Relaxed point defects in BaIrAs (P213)

Each is one defect in a periodic cell, named by the atoms that it adds and removes. Nearby atoms may have rearranged, and its site needn't be the most stable one. Unless it was free, the lattice is the bulk crystal's, which may come from another functional.

One Ba vacancy (As16Ba15Ir16), relaxed in r2SCAN+rVV10:
47
Lattice="6.6659 -6.6659 -6.6659 6.6659 6.6659 -6.6659 6.6659 6.6659 6.6659" pbc="T T T"
As 12.688 0.661 -9.382
Ba 9.24 -0.759 -9.237
Ir 14.373 2.308 -8.941
Ir 12.288 -1.025 -7.725
Ir 12.273 5.622 -7.691
Ba 10.761 2.574 -7.425
As 7.327 -2.716 -7.31
As 7.286 3.971 -7.257
As 13.956 3.974 -7.281
As 10.64 -0.615 -6.042
As 10.616 6.022 -6.005
As 17.303 6.075 -6.046
Ba 7.433 0.769 -5.874
Ir 8.974 -2.275 -5.625
Ir 8.975 4.332 -5.596
Ir 15.639 4.401 -5.643
Ir 11.067 1.023 -4.359
Ir 11.056 7.707 -4.358
Ir 17.664 7.736 -4.357
Ba 5.929 -2.667 -4.169
Ba 12.573 4.095 -4.092
Ba 5.929 4.202 -4.141
As 9.395 2.679 -3.935
As 6.024 0.613 -2.707
As 12.741 0.62 -2.695
Ba 9.162 5.929 -2.667
As 12.717 7.29 -2.692
Ba 9.243 -0.783 -2.549
Ba 2.525 -0.737 -2.464
Ir 7.699 2.276 -2.293
Ir 14.402 2.309 -2.334
Ir 14.355 8.973 -2.265
Ir 12.307 5.607 -1.044
Ba 10.783 9.243 -0.783
Ba 3.999 2.497 -0.737
Ba 10.868 2.525 -0.737
As 7.279 3.959 -0.642
As 10.625 6.024 0.613
Ba 7.435 0.792 0.767
Ba 7.458 7.433 0.769
Ir 8.942 4.373 1.033
Ir 11.039 7.699 2.276
Ba 5.883 4.117 2.577
As 2.667 2.667 2.667
As 9.345 2.731 2.729
As 9.397 9.395 2.679
Ir 5.655 5.655 5.655

One Ir vacancy (As16Ba16Ir15), relaxed in r2SCAN+rVV10:
47
Lattice="6.6659 -6.6659 -6.6659 6.6659 6.6659 -6.6659 6.6659 6.6659 6.6659" pbc="T T T"
As 12.7 0.628 -9.377
Ir 14.381 2.28 -8.961
Ir 12.268 -1.041 -7.709
Ir 12.289 5.602 -7.707
Ba 10.779 2.54 -7.44
As 13.961 3.938 -7.285
As 7.273 3.918 -7.249
As 17.25 6.083 -6.059
As 10.604 -0.62 -6.037
As 10.621 6.034 -6.038
Ba 7.437 0.767 -5.879
Ir 8.946 -2.295 -5.617
Ir 8.948 4.374 -5.618
Ir 15.632 4.381 -5.636
Ir 11.047 1.03 -4.366
Ir 11.037 7.715 -4.386
Ir 17.706 7.714 -4.384
Ba 5.888 -2.566 -4.13
Ba 5.859 4.102 -4.082
Ba 12.558 4.113 -4.126
As 9.386 2.705 -3.964
As 16.033 2.72 -3.961
As 16.037 9.368 -3.946
As 6.035 0.612 -2.714
As 12.749 0.607 -2.748
As 12.712 7.295 -2.728
Ba 2.584 -0.807 -2.564
Ba 9.202 5.888 -2.566
Ba 15.871 5.892 -2.553
Ba 9.2 -0.745 -2.538
Ir 7.698 2.286 -2.306
Ir 14.379 2.282 -2.292
Ir 14.362 8.966 -2.285
Ir 12.291 5.623 -1.064
Ba 4.1 2.536 -0.778
Ba 10.768 2.584 -0.807
Ba 10.794 9.2 -0.745
As 7.278 3.952 -0.631
As 13.96 3.955 -0.632
As 10.617 6.035 0.612
Ba 0.697 0.697 0.697
Ba 7.433 0.787 0.772
Ba 7.453 7.437 0.767
Ir 8.952 4.36 1.032
Ir 11.025 7.698 2.286
Ba 5.921 4.128 2.534
As 2.705 2.705 2.705
